Relaxed point defects in Ca7V3N9 (P21/m)

Each is one defect in a periodic cell, named by the atoms that it adds and removes. Nearby atoms may have rearranged, and its site needn't be the most stable one. Unless it was free, the lattice is the bulk crystal's, which may come from another functional.

Rh in place of one V atom (Ca28N36RhV11), loosely relaxed in r2SCAN:
76
Lattice="-5.8037 0 -8.9518 6.2667 0 -8.9474 6.0352 -9.9391 0.0022" pbc="T T T"
Ca 3.91 -5.571 -16.369
Ca 0.879 -0.862 -16.386
V 3.129 -2.557 -15.382
N 3.173 -7.372 -14.801
N 5.699 -5.928 -14.817
N 5.721 -8.767 -14.62
N 2.667 -4.08 -14.641
N 2.438 -1.185 -14.457
V 4.745 -7.286 -14.006
Ca 4.87 -4.143 -13.473
Ca -1.145 -0.764 -13.499
Ca 7.86 -9.181 -13.382
Ca 1.8 -5.798 -13.299
V 1.98 -2.399 -12.781
N 4.298 -6.172 -12.359
N 4.018 -9.126 -12.051
N 1.002 -3.847 -12.137
N 3.54 -2.519 -11.952
N 1.042 -1.017 -11.976
V 3.58 -7.552 -11.417
N 1.632 -7.449 -11.378
N 7.713 -7.371 -11.318
Ca -0.322 -2.481 -10.799
Ca 5.696 -2.435 -10.806
Ca 5.911 -5.801 -10.461
Ca -3.244 -0.68 -10.47
Ca 5.928 -9.103 -10.447
Ca -0.292 -5.843 -10.433
Ca 2.719 -4.229 -10.381
Ca 2.804 -0.705 -10.337
V 2.182 -7.437 -9.545
N 4.129 -7.421 -9.534
V 8.508 -7.409 -9.53
N 4.867 -4.015 -9.172
N 10.283 -7.401 -9.053
N -1.167 -3.964 -9.116
N 4.89 -0.964 -9.071
N -1.156 -0.885 -9.124
N 1.601 -8.986 -8.767
N 7.761 -8.903 -8.799
N 1.567 -5.878 -8.824
N 7.743 -5.944 -8.776
N -3.689 -2.488 -8.324
N 2.344 -2.524 -8.32
V 4.279 -2.497 -8.341
V -1.751 -2.425 -8.349
Ca 3.673 -5.618 -7.696
Ca 3.71 -9.155 -7.585
Ca 0.634 -0.77 -7.456
Ca 9.758 -9.196 -7.378
Ca 6.621 -4.163 -7.417
Ca 0.599 -4.098 -7.407
Ca 0.611 -7.425 -7.201
Ca 6.865 -7.444 -7.137
N 4.84 -2.534 -6.5
N -1.185 -2.423 -6.514
V 2.893 -2.354 -6.432
N 2.89 -7.311 -6.082
N 5.439 -5.899 -6.114
N 2.508 -0.751 -5.866
N 5.445 -8.76 -5.795
N 2.152 -3.715 -5.44
V 4.494 -7.224 -5.309
Ca 4.651 -4.132 -4.6
Ca -1.387 -0.795 -4.606
Ca 1.551 -5.797 -4.461
Ca 7.616 -9.164 -4.362
V 1.746 -2.715 -3.781
N 4.375 -6.268 -3.605
N 0.806 -1.21 -3.265
N 3.761 -9.349 -3.026
N 3.333 -2.618 -2.968
Rh 3.281 -7.603 -2.857
N 0.801 -4.037 -2.944
Ca 5.494 -9.026 -1.373
Ca 2.487 -4.176 -1.237

Rh in place of one V atom (Ca28N36RhV11, charge -4), loosely relaxed in r2SCAN:
76
Lattice="-5.8037 0 -8.9518 6.2667 0 -8.9474 6.0352 -9.9391 0.0022" pbc="T T T"
Ca 3.891 -5.694 -16.482
Ca 0.821 -0.801 -16.394
V 3.139 -2.423 -15.401
N 5.558 -8.993 -14.999
N 3.087 -7.545 -14.968
N 5.564 -6.121 -14.743
N 2.723 -0.872 -14.713
N 2.461 -3.781 -14.416
V 4.665 -7.649 -14.164
Ca 4.868 -4.192 -13.516
Ca -1.178 -0.823 -13.538
Ca 7.913 -9.058 -13.416
Ca 1.75 -5.826 -13.347
V 2.005 -2.621 -12.77
N 4.349 -8.688 -12.477
N 1.007 -1.14 -12.178
N 4.03 -5.736 -12.02
N 1.068 -3.975 -11.949
N 3.567 -2.501 -11.948
V 3.644 -7.343 -11.455
N 7.666 -7.436 -11.383
N 1.73 -7.506 -11.335
Ca -0.259 -2.498 -10.773
Ca 5.74 -2.493 -10.784
Ca -0.092 -5.845 -10.55
Ca 2.843 -0.622 -10.557
Ca 5.864 -9.121 -10.477
Ca 5.88 -5.772 -10.412
Ca 2.847 -4.334 -10.337
Ca -3.248 -0.721 -10.184
N 4.24 -7.512 -9.586
V 8.232 -7.454 -9.551
N 10.167 -7.482 -9.552
V 2.299 -7.484 -9.509
N -1.17 -4.093 -9.158
N 4.839 -0.927 -9.178
N 4.892 -3.967 -9.12
N -1.135 -1.022 -9.132
N 1.621 -9.034 -8.815
N 7.627 -9.009 -8.833
N 1.637 -5.925 -8.833
N 7.669 -5.904 -8.784
V -1.751 -2.547 -8.367
V 4.251 -2.458 -8.361
N -3.686 -2.485 -8.339
N 2.322 -2.473 -8.306
Ca 9.674 -9.284 -7.664
Ca 0.643 -4.179 -7.483
Ca 6.586 -4.19 -7.35
Ca 0.552 -0.793 -7.353
Ca 3.611 -9.099 -7.179
Ca 0.592 -7.455 -7.246
Ca 3.617 -5.852 -7.19
Ca 6.665 -7.474 -7.111
N -1.179 -2.613 -6.527
N 4.834 -2.387 -6.521
V 2.892 -2.59 -6.428
N 2.424 -7.474 -6.019
N 5.658 -9.11 -5.915
N 5.661 -5.826 -5.924
N 2.508 -4.168 -5.803
N 2.194 -1.249 -5.411
Rh 4.866 -7.465 -4.651
Ca 4.696 -4.209 -4.576
Ca -1.336 -0.788 -4.571
Ca 1.627 -5.868 -4.47
Ca 7.565 -9.069 -4.399
V 1.788 -2.303 -3.76
N 3.885 -9.02 -3.254
N 3.901 -5.9 -3.241
N 0.814 -3.81 -3.21
N 3.371 -2.406 -2.95
N 0.85 -0.974 -2.932
V 3.359 -7.459 -2.518
Ca 5.707 -9.092 -1.601
Ca 2.633 -4.366 -1.578

Rh in place of one V atom (Ca28N36RhV11, charge -3, atomic moments summing to 0.8 μB), loosely relaxed in r2SCAN:
76
Lattice="-5.8037 0 -8.9518 6.2667 0 -8.9474 6.0352 -9.9391 0.0022" pbc="T T T"
Ca 3.922 -5.716 -16.502
Ca 0.817 -0.811 -16.388
V 3.138 -2.422 -15.399
N 5.592 -8.983 -14.996
N 3.106 -7.544 -14.966
N 5.608 -6.125 -14.744
N 2.72 -0.875 -14.701
N 2.457 -3.779 -14.423
V 4.688 -7.642 -14.166
Ca 4.874 -4.193 -13.525
Ca -1.169 -0.822 -13.538
Ca 7.92 -9.087 -13.379
Ca 1.773 -5.793 -13.358
V 2.003 -2.613 -12.774
N 4.349 -8.683 -12.488
N 1.005 -1.133 -12.164
N 4.02 -5.743 -12.044
N 1.06 -3.969 -11.957
N 3.561 -2.501 -11.948
V 3.613 -7.345 -11.485
N 1.686 -7.503 -11.376
N 7.659 -7.438 -11.378
Ca -0.266 -2.495 -10.771
Ca 5.733 -2.499 -10.781
Ca 5.853 -9.121 -10.489
Ca -0.113 -5.829 -10.515
Ca 2.826 -0.645 -10.525
Ca 5.868 -5.777 -10.426
Ca 2.84 -4.34 -10.346
Ca -3.257 -0.721 -10.183
N 4.195 -7.508 -9.633
N 10.162 -7.474 -9.552
V 2.262 -7.487 -9.54
V 8.222 -7.454 -9.544
N -1.175 -4.089 -9.156
N 4.841 -0.932 -9.174
N 4.882 -3.98 -9.116
N -1.139 -1.013 -9.125
N 1.619 -9.019 -8.796
N 7.622 -9.008 -8.827
N 1.631 -5.942 -8.815
N 7.663 -5.906 -8.781
V -1.752 -2.541 -8.364
V 4.25 -2.464 -8.361
N -3.686 -2.479 -8.34
N 2.322 -2.468 -8.31
Ca 9.693 -9.274 -7.664
Ca 0.637 -4.174 -7.476
Ca 6.595 -4.188 -7.358
Ca 0.56 -0.797 -7.359
Ca 3.645 -9.148 -7.22
Ca 0.703 -7.459 -7.165
Ca 3.654 -5.806 -7.243
Ca 6.679 -7.474 -7.111
N -1.18 -2.609 -6.527
N 4.833 -2.39 -6.521
V 2.891 -2.592 -6.431
N 2.595 -7.475 -5.952
N 5.647 -9.103 -5.909
N 5.649 -5.833 -5.92
N 2.507 -4.175 -5.816
N 2.194 -1.251 -5.413
Rh 4.719 -7.465 -4.733
Ca 4.691 -4.196 -4.573
Ca -1.341 -0.802 -4.564
Ca 7.592 -9.102 -4.408
Ca 1.642 -5.834 -4.435
V 1.782 -2.302 -3.761
N 3.868 -9.015 -3.255
N 3.885 -5.907 -3.246
N 0.811 -3.809 -3.205
N 3.361 -2.401 -2.947
N 0.841 -0.975 -2.933
V 3.345 -7.459 -2.503
Ca 5.689 -9.108 -1.568
Ca 2.615 -4.344 -1.556

Rh in place of one V atom (Ca28N36RhV11, charge -1, atomic moments summing to 0.9 μB), loosely relaxed in r2SCAN:
76
Lattice="-5.8037 0 -8.9518 6.2667 0 -8.9474 6.0352 -9.9391 0.0022" pbc="T T T"
Ca 3.903 -5.584 -16.384
Ca 0.876 -0.859 -16.388
V 3.121 -2.558 -15.376
N 3.17 -7.373 -14.805
N 5.692 -5.924 -14.825
N 5.722 -8.762 -14.619
N 2.661 -4.081 -14.635
N 2.431 -1.182 -14.455
V 4.741 -7.281 -14.012
Ca 4.86 -4.145 -13.474
Ca -1.133 -0.759 -13.5
Ca 7.895 -9.157 -13.344
Ca 1.76 -5.806 -13.299
V 1.979 -2.397 -12.777
N 4.29 -6.177 -12.366
N 1.006 -3.845 -12.127
N 4.012 -9.137 -12.046
N 3.54 -2.521 -11.95
N 1.033 -1.021 -11.975
V 3.578 -7.559 -11.418
N 1.633 -7.461 -11.377
N 7.636 -7.403 -11.28
Ca -0.321 -2.482 -10.793
Ca 5.693 -2.433 -10.81
Ca 5.912 -5.814 -10.467
Ca -3.247 -0.682 -10.463
Ca 5.931 -9.101 -10.444
Ca -0.291 -5.848 -10.44
Ca 2.716 -4.222 -10.373
Ca 2.818 -0.656 -10.369
V 2.18 -7.443 -9.544
N 4.125 -7.426 -9.532
V 8.471 -7.421 -9.538
N 4.858 -4.008 -9.177
N 10.264 -7.404 -9.071
N -1.169 -3.966 -9.113
N 4.887 -0.959 -9.076
N -1.162 -0.89 -9.115
N 1.601 -8.991 -8.766
N 7.746 -8.926 -8.783
N 1.565 -5.88 -8.825
N 7.729 -5.936 -8.778
N -3.693 -2.49 -8.323
N 2.337 -2.537 -8.31
V 4.273 -2.49 -8.345
V -1.755 -2.428 -8.342
Ca 3.674 -5.629 -7.687
Ca 3.718 -9.135 -7.572
Ca 0.636 -0.766 -7.451
Ca 9.756 -9.19 -7.392
Ca 6.616 -4.17 -7.427
Ca 0.598 -4.102 -7.402
Ca 0.632 -7.426 -7.187
Ca 6.864 -7.443 -7.142
N 4.844 -2.526 -6.504
N -1.191 -2.433 -6.507
V 2.898 -2.357 -6.429
N 5.452 -5.889 -6.157
N 2.892 -7.303 -6.072
N 2.516 -0.754 -5.862
N 5.473 -8.769 -5.8
N 2.159 -3.722 -5.438
V 4.523 -7.221 -5.288
Ca 4.675 -4.149 -4.609
Ca -1.392 -0.769 -4.588
Ca 1.551 -5.814 -4.459
Ca 7.614 -9.171 -4.362
V 1.753 -2.723 -3.777
N 4.523 -6.278 -3.646
N 0.816 -1.216 -3.261
N 3.757 -9.34 -3.041
N 3.338 -2.625 -2.962
N 0.801 -4.038 -2.942
Rh 3.279 -7.518 -2.845
Ca 5.474 -9.004 -1.415
Ca 2.486 -4.19 -1.236

Hf in place of one V atom (Ca28HfN36V11, charge -1), loosely relaxed in r2SCAN:
76
Lattice="-5.8037 0 -8.9518 6.2667 0 -8.9474 6.0352 -9.9391 0.0022" pbc="T T T"
Ca 3.923 -5.692 -16.42
Ca 0.796 -0.851 -16.302
V 3.113 -2.596 -15.356
N 5.657 -8.997 -14.972
N 3.15 -7.579 -14.958
N 2.755 -4.224 -14.836
N 5.687 -6.143 -14.695
N 2.364 -1.236 -14.352
V 4.716 -7.66 -14.141
Ca 4.885 -4.183 -13.524
Ca -1.343 -0.833 -13.535
Ca 7.491 -9.148 -13.314
Ca 1.851 -5.745 -13.338
V 1.954 -2.261 -12.706
N 4.371 -8.643 -12.478
N 1.061 -3.804 -12.179
N 4.013 -5.686 -12.009
N 3.549 -2.302 -11.9
N 0.971 -0.992 -11.859
N 7.56 -7.553 -11.432
V 3.658 -7.304 -11.439
N 1.754 -7.419 -11.309
Ca -0.407 -2.575 -10.829
Ca 5.661 -2.489 -10.779
Ca 5.841 -9.142 -10.457
Ca -0.208 -5.867 -10.439
Ca 5.889 -5.791 -10.447
Ca 2.789 -4.275 -10.44
Ca 2.687 -0.798 -10.173
Ca -3.313 -0.739 -10.202
N 10.152 -7.697 -9.754
V 8.289 -7.502 -9.709
V 2.266 -7.458 -9.491
N 4.199 -7.479 -9.538
N -1.169 -4.051 -9.053
N 4.877 -4.041 -9.085
N -1.168 -0.998 -9.129
N 4.872 -0.99 -9.091
N 7.742 -5.952 -8.879
N 7.678 -8.998 -8.841
N 1.639 -8.971 -8.678
N 1.644 -5.947 -8.716
V -1.756 -2.508 -8.309
N 2.342 -2.454 -8.302
V 4.274 -2.511 -8.304
N -3.694 -2.401 -8.282
Ca 9.806 -9.183 -7.723
Ca 3.695 -9.379 -7.578
Ca 3.765 -5.694 -7.506
Ca 0.635 -4.189 -7.473
Ca 6.696 -4.205 -7.47
Ca 0.62 -0.85 -7.404
Ca 6.885 -7.478 -7.247
Ca 0.917 -7.451 -6.957
N 4.812 -2.472 -6.466
N -1.217 -2.417 -6.461
V 2.865 -2.65 -6.416
N 5.504 -9.05 -6.225
N 5.604 -6.099 -5.876
N 2.515 -4.29 -5.94
N 2.108 -1.29 -5.409
N 2.911 -7.654 -5.349
V 4.786 -7.669 -5.28
Ca 4.691 -4.247 -4.611
Ca -1.411 -0.75 -4.574
Ca 1.534 -5.641 -4.38
Ca 7.471 -9.037 -4.305
V 1.695 -2.225 -3.745
N 5.136 -8.396 -3.635
N 0.745 -3.748 -3.229
Hf 3.418 -7.377 -2.98
N 3.766 -5.467 -2.976
N 3.281 -2.274 -2.947
N 0.773 -0.938 -2.887
Ca 5.709 -9.112 -1.488
Ca 2.556 -4.217 -1.485

Hf in place of one V atom (Ca28HfN36V11, charge +1), loosely relaxed in r2SCAN:
76
Lattice="-5.8037 0 -8.9518 6.2667 0 -8.9474 6.0352 -9.9391 0.0022" pbc="T T T"
Ca 3.924 -5.668 -16.384
Ca 0.799 -0.855 -16.312
V 3.108 -2.595 -15.36
N 5.678 -9.004 -14.982
N 3.166 -7.602 -14.954
N 2.745 -4.217 -14.828
N 5.701 -6.151 -14.673
N 2.365 -1.231 -14.354
V 4.744 -7.671 -14.151
Ca 4.867 -4.178 -13.513
Ca -1.318 -0.848 -13.517
Ca 7.472 -9.181 -13.323
Ca 1.852 -5.742 -13.329
V 1.947 -2.264 -12.707
N 4.447 -8.614 -12.479
N 1.052 -3.808 -12.17
N 4.001 -5.675 -11.976
N 3.541 -2.288 -11.904
N 0.966 -0.989 -11.865
N 7.622 -7.56 -11.371
V 3.673 -7.3 -11.438
N 1.762 -7.469 -11.322
Ca -0.413 -2.562 -10.824
Ca 5.655 -2.48 -10.781
Ca -0.18 -5.806 -10.464
Ca 5.825 -9.171 -10.435
Ca 5.879 -5.785 -10.415
Ca 2.796 -4.253 -10.437
Ca -3.329 -0.754 -10.197
Ca 2.681 -0.8 -10.174
N 10.079 -7.706 -9.829
V 8.272 -7.538 -9.662
V 2.253 -7.466 -9.502
N 4.185 -7.481 -9.535
N -1.178 -4.061 -9.059
N 4.884 -4.037 -9.081
N -1.178 -1 -9.126
N 4.868 -0.971 -9.094
N 7.757 -5.984 -8.859
N 7.666 -9.009 -8.817
N 1.632 -8.974 -8.68
N 1.629 -5.951 -8.739
V -1.763 -2.515 -8.312
V 4.283 -2.502 -8.311
N -3.698 -2.414 -8.287
N 2.348 -2.436 -8.311
Ca 3.698 -9.404 -7.614
Ca 9.765 -9.294 -7.633
Ca 3.763 -5.677 -7.53
Ca 0.642 -4.176 -7.491
Ca 6.696 -4.194 -7.468
Ca 0.6 -0.873 -7.401
Ca 6.915 -7.478 -7.231
Ca 0.93 -7.445 -6.958
N 4.818 -2.455 -6.472
N -1.219 -2.42 -6.466
V 2.876 -2.638 -6.432
N 5.495 -9.048 -6.227
N 2.531 -4.283 -5.97
N 5.578 -6.142 -5.882
N 2.125 -1.275 -5.419
V 4.791 -7.706 -5.298
N 2.929 -7.646 -5.323
Ca 4.697 -4.246 -4.632
Ca -1.418 -0.787 -4.586
Ca 1.518 -5.56 -4.411
Ca 7.526 -9.038 -4.307
V 1.691 -2.206 -3.756
N 5.111 -8.323 -3.629
N 0.744 -3.726 -3.24
Hf 3.413 -7.341 -3.011
N 3.759 -5.454 -2.972
N 3.27 -2.263 -2.947
N 0.763 -0.915 -2.906
Ca 5.718 -9.141 -1.468
Ca 2.544 -4.213 -1.481

Hf in place of one V atom (Ca28HfN36V11, atomic moments summing to 0.9 μB), loosely relaxed in r2SCAN:
76
Lattice="-5.8037 0 -8.9518 6.2667 0 -8.9474 6.0352 -9.9391 0.0022" pbc="T T T"
Ca 3.907 -5.582 -16.32
Ca 0.839 -0.813 -16.334
V 3.129 -2.577 -15.355
N 3.169 -7.598 -14.959
N 5.691 -9.008 -14.926
N 5.698 -6.151 -14.67
N 2.719 -4.165 -14.748
N 2.44 -1.215 -14.367
V 4.754 -7.669 -14.14
Ca 4.903 -4.194 -13.497
Ca -1.145 -0.841 -13.462
Ca 7.899 -9.091 -13.329
Ca 1.828 -5.728 -13.301
V 1.981 -2.284 -12.724
N 4.345 -8.654 -12.472
N 1.03 -3.795 -12.152
N 4.006 -5.681 -11.98
N 3.551 -2.345 -11.901
N 1.006 -0.961 -11.925
N 7.778 -7.479 -11.483
V 3.623 -7.305 -11.463
N 1.677 -7.453 -11.413
Ca -0.351 -2.503 -10.795
Ca 5.698 -2.475 -10.786
Ca 5.867 -9.151 -10.491
Ca -0.131 -5.738 -10.455
Ca 5.859 -5.754 -10.385
Ca 2.808 -4.25 -10.432
Ca 2.69 -0.795 -10.174
Ca -3.317 -0.738 -10.23
V 2.226 -7.453 -9.575
N 4.166 -7.514 -9.583
Hf 8.351 -7.487 -9.509
N -1.165 -4.01 -9.098
N 4.865 -4.022 -9.102
N -1.18 -0.961 -9.137
N 4.866 -0.963 -9.103
N 1.617 -8.991 -8.8
N 1.642 -5.915 -8.797
N 7.63 -9.161 -8.682
N 7.646 -5.791 -8.711
V -1.76 -2.481 -8.331
V 4.291 -2.499 -8.326
N -3.689 -2.406 -8.286
N 2.356 -2.431 -8.282
Ca 3.732 -9.227 -7.676
Ca 3.688 -5.698 -7.471
Ca 0.646 -4.155 -7.472
Ca 9.613 -9.568 -7.356
Ca 6.665 -4.126 -7.429
Ca 0.554 -0.866 -7.351
Ca 0.741 -7.461 -7.16
Ca 6.817 -7.452 -7.099
N -1.192 -2.478 -6.485
N 4.848 -2.424 -6.477
V 2.909 -2.61 -6.417
N 5.456 -9.005 -6.041
N 2.926 -7.588 -6.017
N 2.513 -4.218 -5.873
N 5.483 -6.154 -5.74
N 2.226 -1.202 -5.448
V 4.531 -7.673 -5.241
Ca 4.698 -4.196 -4.61
Ca -1.403 -0.827 -4.58
Ca 1.587 -5.712 -4.384
Ca 7.655 -9.075 -4.345
V 1.743 -2.259 -3.784
N 4.206 -8.647 -3.595
N 0.791 -3.765 -3.231
N 3.781 -5.616 -3.105
N 3.311 -2.323 -2.956
N 0.786 -0.94 -2.981
V 3.48 -7.268 -2.658
Ca 5.646 -9.118 -1.544
Ca 2.561 -4.235 -1.469
N 4.12 -7.447 -0.827

Na in place of one Ca atom (Ca27N36NaV12, charge -1), loosely relaxed in r2SCAN:
76
Lattice="-5.8037 0 -8.9518 6.2667 0 -8.9474 6.0352 -9.9391 0.0022" pbc="T T T"
Ca 3.965 -5.69 -16.398
Ca 0.848 -0.822 -16.347
V 3.117 -2.618 -15.391
N 5.706 -9.018 -14.977
N 3.165 -7.61 -14.946
N 2.759 -4.24 -14.829
N 5.7 -6.216 -14.597
N 2.374 -1.262 -14.398
V 4.755 -7.715 -14.136
Ca 4.925 -4.229 -13.545
Ca -1.177 -0.855 -13.546
Ca 7.854 -9.107 -13.332
Ca 1.83 -5.718 -13.319
V 1.962 -2.279 -12.739
N 4.371 -8.678 -12.47
N 0.999 -3.789 -12.186
N 3.949 -5.675 -11.983
N 3.543 -2.372 -11.941
N 1.022 -0.947 -11.925
V 3.606 -7.318 -11.484
N 1.661 -7.528 -11.427
N 7.68 -7.406 -11.381
Ca -0.299 -2.478 -10.755
Ca 5.701 -2.494 -10.813
Ca 5.884 -9.105 -10.5
Ca -0.183 -5.799 -10.434
Ca 5.86 -5.78 -10.433
Ca 2.778 -4.209 -10.419
Ca 2.824 -0.636 -10.353
Ca -3.281 -0.734 -10.217
V 2.238 -7.472 -9.581
N 4.171 -7.531 -9.61
N 10.189 -7.485 -9.572
V 8.249 -7.428 -9.54
N -1.212 -4.025 -9.148
N 4.86 -4.003 -9.122
N -1.152 -0.943 -9.103
N 4.921 -0.929 -9.147
N 7.636 -8.965 -8.778
N 1.64 -5.95 -8.847
N 7.67 -5.888 -8.77
N 1.654 -8.991 -8.743
V 4.29 -2.453 -8.356
V -1.74 -2.496 -8.323
N -3.683 -2.442 -8.334
N 2.39 -2.335 -8.35
Ca 9.765 -9.251 -7.662
Ca 3.79 -9.171 -7.587
Ca 3.619 -5.603 -7.483
Na 0.642 -4.145 -7.508
Ca 6.63 -4.17 -7.436
Ca 0.624 -0.873 -7.4
Ca 6.812 -7.455 -7.091
Ca 0.773 -7.397 -7.135
V 2.874 -2.601 -6.456
N -1.23 -2.405 -6.473
N 4.836 -2.435 -6.514
N 2.931 -7.492 -5.953
N 5.437 -6.031 -5.881
N 5.477 -8.861 -5.8
N 2.515 -4.184 -5.832
N 2.196 -1.254 -5.421
V 4.486 -7.428 -5.109
Ca 4.656 -4.167 -4.597
Ca -1.423 -0.826 -4.588
Ca 7.662 -9.117 -4.378
Ca 1.618 -5.745 -4.388
V 1.775 -2.312 -3.777
N 3.999 -6.069 -3.407
N 3.853 -8.962 -3.334
N 0.816 -3.819 -3.195
N 3.354 -2.399 -2.957
N 0.827 -0.978 -2.965
V 3.364 -7.479 -2.519
Ca 5.686 -9.126 -1.554
Ca 2.544 -4.237 -1.414

Na in place of one Ca atom (Ca27N36NaV12, charge +1, atomic moments summing to 1.7 μB), relaxed in r2SCAN:
76
Lattice="-5.8037 0 -8.9518 6.2667 0 -8.9474 6.0352 -9.9391 0.0022" pbc="T T T"
Ca 3.968 -5.697 -16.402
Ca 0.865 -0.767 -16.359
V 3.073 -2.616 -15.332
N 5.715 -9.029 -14.968
N 3.172 -7.626 -14.95
N 2.738 -4.245 -14.833
N 5.692 -6.22 -14.608
N 2.281 -1.307 -14.358
V 4.756 -7.722 -14.131
Ca 4.921 -4.26 -13.542
Ca -1.144 -0.844 -13.526
Ca 7.88 -9.081 -13.332
Ca 1.823 -5.734 -13.305
V 1.946 -2.26 -12.692
N 4.334 -8.7 -12.479
N 1.013 -3.777 -12.167
N 3.975 -5.69 -11.987
N 3.544 -2.322 -11.913
N 1.021 -0.933 -11.874
V 3.609 -7.324 -11.481
N 1.665 -7.505 -11.43
N 7.691 -7.47 -11.393
Ca -0.354 -2.494 -10.803
Ca 5.685 -2.498 -10.838
Ca 5.904 -9.098 -10.52
Ca -0.169 -5.776 -10.397
Ca 5.865 -5.8 -10.432
Ca 2.803 -4.245 -10.43
Ca -3.25 -0.643 -10.306
Ca 2.794 -0.637 -10.293
V 2.233 -7.463 -9.586
N 4.168 -7.549 -9.61
V 8.258 -7.451 -9.554
N 10.192 -7.525 -9.579
N 4.939 -0.964 -9.155
N -1.204 -3.987 -9.115
N 4.897 -3.987 -9.113
N -1.137 -0.983 -9.136
N 1.627 -8.99 -8.779
N 7.653 -8.99 -8.778
N 1.664 -5.937 -8.838
N 7.677 -5.908 -8.787
V 4.33 -2.451 -8.358
V -1.734 -2.476 -8.331
N 2.458 -2.352 -8.291
N -3.644 -2.408 -8.232
Ca 3.767 -9.203 -7.676
Ca 9.785 -9.24 -7.66
Ca 3.649 -5.675 -7.461
Na 0.662 -4.181 -7.515
Ca 6.657 -4.221 -7.445
Ca 0.617 -0.82 -7.406
Ca 6.841 -7.456 -7.108
Ca 0.783 -7.403 -7.136
N -1.313 -2.387 -6.485
N 4.78 -2.448 -6.533
V 2.847 -2.629 -6.422
N 5.47 -8.993 -5.99
N 2.938 -7.591 -5.996
N 2.521 -4.217 -5.85
N 5.464 -6.147 -5.744
N 2.117 -1.3 -5.433
V 4.517 -7.666 -5.182
Ca 4.657 -4.239 -4.56
Ca -1.396 -0.814 -4.561
Ca 7.674 -9.104 -4.387
Ca 1.586 -5.734 -4.383
V 1.737 -2.285 -3.773
N 4.07 -8.681 -3.53
N 0.792 -3.792 -3.227
N 3.766 -5.716 -3.055
N 3.32 -2.342 -2.967
N 0.798 -0.952 -2.962
V 3.37 -7.325 -2.511
Ca 5.684 -9.089 -1.582
Ca 2.571 -4.265 -1.5

Na in place of one Ca atom (Ca27N36NaV12, atomic moments summing to 0.9 μB), loosely relaxed in r2SCAN:
76
Lattice="-5.8037 0 -8.9518 6.2667 0 -8.9474 6.0352 -9.9391 0.0022" pbc="T T T"
Ca 3.976 -5.704 -16.412
Ca 0.877 -0.793 -16.357
V 3.103 -2.624 -15.37
N 5.71 -9.036 -14.971
N 3.171 -7.635 -14.953
N 2.76 -4.257 -14.852
N 5.7 -6.226 -14.604
N 2.327 -1.285 -14.357
V 4.757 -7.725 -14.134
Ca 4.921 -4.236 -13.567
Ca -1.149 -0.846 -13.517
Ca 7.876 -9.078 -13.335
Ca 1.836 -5.719 -13.32
V 1.949 -2.245 -12.709
N 4.346 -8.684 -12.484
N 1.007 -3.772 -12.18
N 3.976 -5.68 -11.991
N 3.534 -2.315 -11.901
N 1.014 -0.92 -11.884
V 3.61 -7.312 -11.483
N 1.666 -7.494 -11.432
N 7.688 -7.47 -11.394
Ca -0.351 -2.488 -10.775
Ca 5.687 -2.493 -10.838
Ca 5.883 -9.111 -10.499
Ca -0.175 -5.767 -10.389
Ca 5.873 -5.791 -10.444
Ca 2.791 -4.234 -10.437
Ca 2.771 -0.654 -10.28
Ca -3.283 -0.723 -10.24
V 2.233 -7.463 -9.588
N 4.168 -7.524 -9.606
V 8.255 -7.458 -9.556
N 10.192 -7.529 -9.579
N 4.929 -0.964 -9.158
N -1.206 -4.016 -9.106
N 4.887 -3.988 -9.122
N -1.151 -0.964 -9.119
N 1.623 -8.986 -8.778
N 7.651 -8.993 -8.774
N 1.667 -5.939 -8.835
N 7.67 -5.92 -8.79
V 4.328 -2.454 -8.359
V -1.749 -2.495 -8.307
N -3.691 -2.416 -8.298
N 2.456 -2.353 -8.3
Ca 9.78 -9.251 -7.66
Ca 3.76 -9.216 -7.669
Ca 3.664 -5.681 -7.471
Na 0.648 -4.172 -7.511
Ca 6.689 -4.18 -7.472
Ca 0.585 -0.849 -7.392
Ca 6.84 -7.458 -7.105
Ca 0.788 -7.409 -7.132
N 4.788 -2.451 -6.534
N -1.252 -2.389 -6.455
V 2.855 -2.629 -6.427
N 5.468 -8.996 -5.992
N 2.938 -7.59 -5.997
N 2.524 -4.218 -5.86
N 5.467 -6.148 -5.735
N 2.142 -1.298 -5.425
V 4.52 -7.67 -5.182
Ca 4.66 -4.237 -4.559
Ca -1.423 -0.834 -4.577
Ca 7.67 -9.103 -4.38
Ca 1.588 -5.725 -4.378
V 1.743 -2.279 -3.77
N 4.082 -8.666 -3.534
N 0.795 -3.789 -3.226
N 3.754 -5.704 -3.046
N 3.329 -2.34 -2.968
N 0.799 -0.948 -2.964
V 3.368 -7.317 -2.511
Ca 5.683 -9.093 -1.582
Ca 2.563 -4.233 -1.464
